Relaxed structures from a DFT study of an O vacancy near the interface of amorphous Al2O3 on amorphous In3GaZn2O8

They can include metastable forms and reference structures, such as a clean host or a free molecule. Learned potentials proposed many of the starting structures, and made any amorphous part.

A reaction's end (Al52Ga10H2In30O157Zn20), relaxed in r2SCAN:
271
Lattice="11 0 0 0 11 0 0 0 26.1985" pbc="T T T"
O 7.624 9.558 0.251
O 0.268 10.087 0.308
In 8.178 3.463 0.416
O 5.478 7.267 0.369
In 2.607 3.779 0.675
Zn 3.492 0.351 0.787
O 9.388 5.014 0.916
Ga 5.791 5.431 0.942
O 1.356 7.648 1.03
O 6.007 3.272 1.082
In 3.48 7.567 1.059
Zn 7.549 0.364 1.247
In 9.389 8.998 1.179
O 3.914 5.292 1.336
In 0.196 5.941 1.442
O 8.983 2.032 1.676
Zn 10.927 2.363 1.785
O 3.227 9.716 1.78
O 3.273 2.054 1.891
Zn 1.311 9.806 2.057
O 1.012 3.934 2.248
O 5.965 0.164 2.386
O 9.526 7.348 2.391
Zn 8.518 5.631 2.627
O 6.603 5.764 2.611
O 8.855 10.466 2.616
O 0.824 0.761 2.663
In 5.352 2.125 2.756
O 3.957 7.293 3.11
Zn 4.191 5.23 3.373
Ga 2.345 1.53 3.498
Zn 8.858 2.708 3.553
O 0.646 6.474 3.6
O 0.228 9.355 3.649
In 4.279 9.454 3.608
Ga 10.228 10.953 3.791
O 7.161 1.975 3.97
O 9.466 4.486 3.97
O 4.794 3.572 4.111
Ga 10.247 7.64 4.144
O 6.174 8.924 4.173
In 7.211 10.719 4.229
O 3.64 0.414 4.254
In 0.692 4.404 4.328
Zn 2.377 7.105 4.319
O 10.066 1.569 4.613
In 6.476 6.9 4.564
O 2.712 5.267 4.783
O 1.809 2.581 4.909
O 8.589 7.158 5.023
O 2.979 8.714 5.235
Zn 1.209 9.445 5.418
O 9.001 10.236 5.452
In 6.307 2.943 5.619
O 6.888 5.034 5.651
O 10.893 8.057 5.923
O 6.387 0.488 6.047
Zn 4.338 0.523 6.074
In 8.992 4.991 6.066
In 3.128 3.955 6.261
O 0.142 4.846 6.298
O 5.186 6.954 6.258
In 9.151 1.11 6.497
Zn 1.214 1.583 6.545
O 4.519 2.414 6.586
O 8.127 2.997 6.764
In 8.941 8.418 6.867
O 1.189 10.649 6.876
Zn 0.422 6.546 7.127
In 3.917 8.256 7.165
Zn 5.896 5.519 7.317
O 10.642 2.001 7.521
O 4.307 10.318 7.644
O 9.398 6.417 7.67
O 2.135 2.845 7.768
O 1.813 7.753 7.912
O 7.216 8.758 7.992
O 4.19 4.736 8.072
In 6.445 10.762 8.062
Ga 0.95 9.467 8.245
O 8.377 0.575 8.4
In 4.014 2.541 8.701
O 10.191 9.141 8.813
O 5.949 1.714 8.937
In 7.779 2.792 8.874
O 6.839 4.841 8.917
In 0.372 3.028 9.115
Zn 8.654 5.606 9.263
O 4.403 8.025 9.28
O 9.447 3.862 9.754
Zn 2.293 7.485 9.854
In 6.588 8.148 9.925
O 1.818 9.659 9.873
In 3.948 10.123 9.887
O 3.233 1.107 10.035
In 4.835 5.219 10.046
In 9.241 0.066 10.219
O 6.08 10.197 10.25
O 10.813 1.372 10.438
O 1.79 3.731 10.437
Ga 10.177 8.042 10.368
O 8.525 7.182 10.454
Zn 1.452 0.433 10.673
O 4.625 3.264 10.728
O 0.552 6.902 10.687
O 7.944 1.693 10.914
Zn 5.96 1.704 10.952
O 3.21 6.282 11.091
O 6.042 6.463 11.197
Ga 2.985 2.707 11.542
O 9.876 9.494 11.567
In 9.27 2.957 11.865
In 1.426 5.286 11.892
O 3.74 9.504 12.01
Zn 7.879 6.346 12.17
O 2.083 1.258 12.338
In 4.504 7.456 12.302
O 10.787 4.093 12.553
O 5.284 1.209 12.688
O 7.972 4.506 12.716
O 6.265 8.558 12.688
Zn 5.554 10.332 12.679
O 2.857 4.011 12.858
O 9.997 1.403 13.337
Ga 9.92 8.902 13.323
Ga 0.823 1.408 13.614
O 8.701 7.5 13.567
In 2.445 9.426 13.616
O 0.616 8.313 13.78
O 3.394 7.509 14.008
Ga 5.857 1.957 14.231
O 1.006 5.583 14.207
O 5.6 3.815 14.289
Al 7.389 4.143 14.319
Al 10.975 4.194 14.282
Zn 3.774 4.429 14.374
O 7.655 2.376 14.551
In 7.134 8.53 14.573
O 1.278 10.886 14.552
O 6.343 10.473 14.663
O 0.92 2.809 14.795
O 9.372 9.877 14.843
Al 0.754 7.063 15.024
In 9.141 1.046 15.234
O 9.541 4.404 15.348
O 7.269 5.583 15.444
O 3.089 9.377 15.726
Al 3.632 7.619 15.833
O 4.01 5.742 15.886
O 10.209 7.216 15.928
O 5.612 7.64 15.933
O 5.209 1.527 15.972
Al 8.934 5.978 16.052
Al 1.805 10.488 16.22
Al 6.13 0.033 16.29
O 2.98 3.502 16.308
O 1.928 6.931 16.306
Al 9.747 8.921 16.326
Al 5.713 5.812 16.405
Al 1.231 2.613 16.557
O 8.067 8.374 16.639
Al 2.352 5.192 16.679
O 7.808 0.35 16.814
O 10.389 2.014 16.764
O 2.06 1.089 16.854
O 0.287 9.683 16.912
Al 4.494 2.834 16.966
O 0.653 4.33 17.044
Al 9.752 3.63 17.237
O 5.658 4.156 17.273
O 5.501 9.821 17.405
Al 6.505 8.23 17.48
O 8.861 5.212 17.68
O 7.997 2.903 17.758
O 3.873 7.712 17.886
O 6.553 6.379 17.991
Al 7.205 4.444 18.122
O 2.581 10.224 18.235
Al 7.868 1.259 18.316
Al 4.066 9.374 18.302
O 2.544 5.29 18.448
O 4.133 1.993 18.468
Al 0.819 9.597 18.635
Al 2.474 1.094 18.672
O 1.41 2.578 18.722
Al 2.681 6.95 18.943
Al 1.076 4.375 19.028
O 10.172 3.516 19.103
O 6.419 0.659 19.196
O 1.302 8.001 19.2
O 6.779 8.533 19.243
O 10.109 9.095 19.216
O 9.277 0.906 19.328
O 0.769 0.23 19.448
Al 10.831 1.875 19.415
O 0.04 5.777 19.447
Al 7.16 6.809 19.694
Al 9.4 5.062 19.794
O 7.424 4.723 19.888
Al 10.61 7.452 19.89
Al 4.984 1.571 19.962
O 8.874 6.816 20.002
O 4.484 9.362 20.117
Al 6.32 9.994 20.241
Al 9.419 10.368 20.192
O 3.203 0.908 20.444
O 3.388 6.785 20.572
O 1.852 4.284 20.897
O 5.916 6.416 20.934
O 5.807 2.851 20.995
O 7.906 10.257 21.012
O 0.392 1.942 21.17
Al 0.984 0.217 21.31
Al 6.122 4.662 21.341
Al 4.782 7.775 21.305
O 5.43 0.351 21.385
Al 3.712 10.477 21.393
O 9.785 4.657 21.541
O 2.052 9.733 21.48
O 10.997 7.441 21.639
O 10.421 10.44 21.599
Al 2.886 5.497 21.664
O 6.111 8.832 21.949
Al 1.285 3.108 22.074
Al 6.467 1.617 22.199
O 4.363 4.677 22.339
Al 1.584 8.107 22.35
O 8.164 2.124 22.509
Al 10.932 5.765 22.506
Al 7.515 9.616 22.605
Al 8.812 3.767 22.683
O 3.604 8.14 22.66
O 7.259 4.713 22.788
O 1.735 6.28 22.77
O 2.698 2.448 23.035
O 1.013 0.402 23.194
O 0.462 4.045 23.316
Al 10.535 10.174 23.317
O 9.011 9.115 23.368
O 3.831 10.752 23.398
O 7.067 0.139 23.494
Al 4.147 3.355 23.504
O 5.456 2.108 23.625
O 9.498 6.047 23.752
O 0.669 8.826 23.83
Al 2.508 0.886 23.877
Al 3.846 8.993 24.134
Al 8.456 1.444 24.198
Al 7.664 5.656 24.248
Al 5.471 0.134 24.342
Al 9.278 7.7 24.347
O 9.223 3.374 24.436
O 9.862 0.398 24.526
H 3.279 6.141 24.558
O 7.523 7.369 24.661
O 5.448 9.36 24.739
H 3.957 6.009 24.839
Al 10.957 3.817 25.002
O 4.1 3.466 25.262
O 2.763 8.589 25.387
O 2.145 0.715 25.545
O 7.353 1.801 25.543
Al 0.348 0.648 25.603
O 6.848 4.88 25.585
Al 5.592 2.499 25.693
Al 0.95 8.523 25.652
O 4.958 0.843 25.841
O 10.226 7.844 25.776
Al 6.528 8.392 25.754
O 1.052 4.89 25.891
O 0.159 2.343 25.984

A reaction's end (Al52Ga10H2In30O157Zn20), relaxed in r2SCAN:
271
Lattice="11 0 0 0 11 0 0 0 26.1985" pbc="T T T"
O 7.562 9.521 0.242
O 0.317 10.178 0.236
In 8.233 3.514 0.37
In 2.551 3.769 0.633
O 5.638 7.164 0.633
Zn 3.545 0.345 0.756
Zn 6.923 0.254 0.844
O 9.246 5.184 0.957
In 3.496 7.471 0.987
O 6.002 3.187 1.128
Ga 5.745 5.278 1.054
O 1.369 7.735 1.088
In 9.392 9.163 1.137
O 3.887 5.196 1.434
In 0.104 6.071 1.38
Zn 0.024 2.459 1.62
O 9.151 2.259 1.717
O 3.273 9.724 1.769
O 3.308 2.058 1.915
Zn 1.358 9.753 1.966
O 1.039 4.001 2.255
O 9.439 7.501 2.416
O 5.859 0.134 2.454
O 0.86 0.833 2.572
O 8.853 10.559 2.609
Zn 8.484 5.72 2.68
In 5.337 2.15 2.798
O 6.555 5.617 2.76
O 3.927 7.293 3.086
Zn 4.124 5.213 3.411
Ga 10.343 0.125 3.527
Ga 2.353 1.559 3.469
Zn 8.864 2.749 3.543
O 0.58 6.535 3.583
O 0.249 9.457 3.618
In 4.299 9.461 3.562
O 7.159 1.989 3.954
O 9.453 4.526 4.004
Ga 10.2 7.739 4.123
O 4.719 3.553 4.217
Zn 2.328 7.145 4.23
O 6.172 8.923 4.198
In 7.267 10.715 4.171
O 3.545 0.38 4.286
In 0.662 4.46 4.298
O 10.046 1.532 4.621
In 6.447 6.889 4.569
O 2.665 5.321 4.819
O 1.782 2.603 4.879
O 8.559 7.144 5.031
O 2.969 8.712 5.211
Zn 1.208 9.494 5.362
In 6.323 2.893 5.643
O 8.857 10.173 5.585
O 6.872 5.005 5.689
O 10.869 8.11 5.893
Zn 4.31 0.509 6.05
O 6.346 0.495 5.992
In 8.977 5.008 6.06
In 3.161 3.904 6.173
O 0.123 4.856 6.293
O 5.179 6.943 6.265
In 9.171 1.053 6.484
Zn 1.193 1.604 6.508
O 4.522 2.383 6.615
O 8.15 2.962 6.754
O 1.217 10.665 6.848
In 8.897 8.421 6.858
Zn 0.412 6.577 7.057
In 3.898 8.259 7.119
Zn 5.878 5.495 7.32
O 10.642 1.952 7.539
O 4.302 10.304 7.613
O 2.13 2.864 7.72
O 9.39 6.439 7.662
O 1.802 7.769 7.867
O 7.181 8.744 8.005
In 6.434 10.761 8.004
O 4.187 4.731 8.071
Ga 0.951 9.483 8.204
O 8.362 0.553 8.384
In 3.997 2.561 8.697
O 10.194 9.167 8.787
O 5.95 1.719 8.908
In 7.786 2.776 8.853
O 6.845 4.829 8.916
In 0.396 3.03 9.095
Zn 8.656 5.603 9.249
O 4.377 8.038 9.244
O 9.458 3.853 9.698
Zn 2.303 7.503 9.81
O 1.816 9.666 9.836
In 6.574 8.176 9.933
In 3.951 10.12 9.862
O 3.253 1.094 10
In 4.844 5.204 10.047
In 9.285 0.07 10.162
O 6.07 10.222 10.198
Ga 10.177 8.052 10.331
O 10.85 1.365 10.405
O 1.852 3.74 10.385
O 8.523 7.202 10.412
O 0.552 6.909 10.616
Zn 1.491 0.445 10.663
O 4.645 3.252 10.719
Zn 5.966 1.628 10.912
O 7.962 1.662 10.87
O 3.22 6.304 11.055
O 6.033 6.492 11.158
O 9.87 9.513 11.514
Ga 3.012 2.743 11.558
In 9.259 2.935 11.833
In 1.444 5.307 11.84
O 3.731 9.53 12.002
Zn 7.894 6.364 12.133
O 2.107 1.29 12.322
In 4.497 7.478 12.29
O 10.856 4.006 12.415
O 7.965 4.509 12.589
O 5.308 1.233 12.678
O 6.256 8.58 12.659
O 2.902 4.07 12.846
Zn 5.521 10.35 12.772
O 10.013 1.392 13.298
Ga 9.921 8.954 13.29
O 8.703 7.553 13.491
Ga 0.834 1.432 13.596
In 2.457 9.46 13.636
O 0.622 8.372 13.733
O 0.918 5.654 14.023
O 3.408 7.521 14
Al 10.958 4.217 14.142
Ga 5.884 2.05 14.195
O 5.681 3.897 14.239
Al 7.534 4.203 14.273
Zn 3.849 4.499 14.353
O 7.693 2.403 14.475
In 7.13 8.502 14.568
O 1.314 10.943 14.572
O 0.921 2.873 14.735
O 6.337 10.444 14.665
O 9.399 9.91 14.814
Al 0.748 7.083 14.947
O 9.442 4.488 15.017
In 9.136 1.065 15.207
O 7.278 5.69 15.352
O 3.059 9.377 15.715
Al 3.636 7.63 15.846
O 5.231 1.565 15.918
O 4.043 5.759 15.9
Al 8.969 5.952 15.949
O 10.203 7.241 15.86
O 5.614 7.675 15.936
O 1.917 6.883 16.224
Al 6.13 0.055 16.28
O 2.991 3.518 16.287
Al 9.756 8.947 16.301
Al 1.813 10.516 16.261
Al 5.764 5.844 16.383
Al 1.214 2.636 16.49
O 8.07 8.458 16.62
O 10.378 2.052 16.694
Al 2.368 5.188 16.692
O 7.814 0.386 16.789
O 2.037 1.135 16.883
Al 4.526 2.863 16.943
O 0.276 9.713 16.932
O 0.634 4.304 17.056
O 5.724 4.172 17.22
Al 9.771 3.566 17.411
O 5.484 9.848 17.399
O 8.881 5.15 17.533
Al 6.525 8.274 17.481
O 8.028 2.875 17.838
O 3.853 7.746 17.871
O 6.607 6.404 17.965
Al 7.252 4.449 18.111
O 2.581 10.251 18.215
Al 7.905 1.216 18.343
O 4.187 2.026 18.441
O 2.543 5.301 18.45
Al 4.077 9.399 18.354
Al 2.522 1.128 18.703
Al 0.819 9.611 18.666
O 1.414 2.569 18.827
Al 2.701 6.961 18.953
Al 1.106 4.369 19.087
O 6.455 0.621 19.181
O 10.174 3.485 19.211
O 1.312 7.995 19.158
O 6.805 8.558 19.242
O 10.135 9.088 19.273
O 9.318 0.875 19.364
O 0.027 5.744 19.466
O 0.785 0.194 19.567
Al 10.874 1.844 19.552
Al 7.188 6.828 19.685
Al 5.047 1.569 19.95
O 7.471 4.742 19.874
Al 10.651 7.436 19.912
Al 9.415 5.044 19.966
O 8.901 6.813 20.032
O 4.5 9.375 20.158
Al 6.356 10 20.294
Al 9.458 10.348 20.266
O 3.319 0.903 20.398
O 3.398 6.799 20.565
O 1.853 4.306 20.907
O 5.907 6.417 20.877
O 5.83 2.873 20.976
O 7.948 10.226 21.079
O 0.426 1.888 21.29
Al 6.112 4.667 21.311
Al 4.79 7.777 21.339
O 5.528 0.39 21.385
Al 0.956 0.169 21.462
Al 3.786 10.532 21.48
O 0.135 7.417 21.622
O 2.102 9.8 21.593
O 9.783 4.664 21.669
Al 2.909 5.521 21.671
O 10.408 10.395 21.728
O 6.129 8.822 21.961
Al 1.368 3.086 22.09
Al 6.426 1.688 22.291
O 4.349 4.672 22.321
Al 1.664 8.132 22.429
O 8.119 2.199 22.631
Al 0.088 5.752 22.559
O 3.616 8.114 22.698
Al 7.528 9.572 22.663
O 7.192 4.816 22.794
O 1.844 6.288 22.838
Al 8.747 3.92 22.882
O 2.764 2.384 22.981
O 0.614 4.024 23.321
O 3.961 10.886 23.313
Al 10.423 10.021 23.431
O 0.995 0.386 23.451
Al 4.108 3.393 23.528
O 8.95 8.913 23.471
O 6.991 0.064 23.594
O 5.563 2.396 23.688
H 5.352 6.581 23.762
Al 2.626 0.844 23.9
O 9.97 5.936 23.917
O 0.639 8.767 23.856
Al 8.434 1.418 24.241
Al 6.659 5.771 24.2
Al 3.969 7.935 24.404
Al 5.377 10.721 24.379
O 9.787 0.334 24.547
O 9.244 3.38 24.537
Al 9.312 7.431 24.457
O 5.405 9.002 24.802
Al 10.962 3.969 24.941
O 7.608 7.114 24.862
O 3.985 3.389 25.299
H 3.722 6.532 25.276
Al 0.465 0.704 25.367
O 2.752 8.72 25.391
O 6.525 4.647 25.543
O 2.285 0.819 25.582
O 7.41 1.773 25.648
Al 5.637 2.553 25.595
Al 0.978 8.58 25.651
O 5.141 0.726 25.825
O 0.294 2.414 25.847
Al 6.599 8.209 25.849
O 10.233 7.88 25.876
O 1.013 4.985 25.952
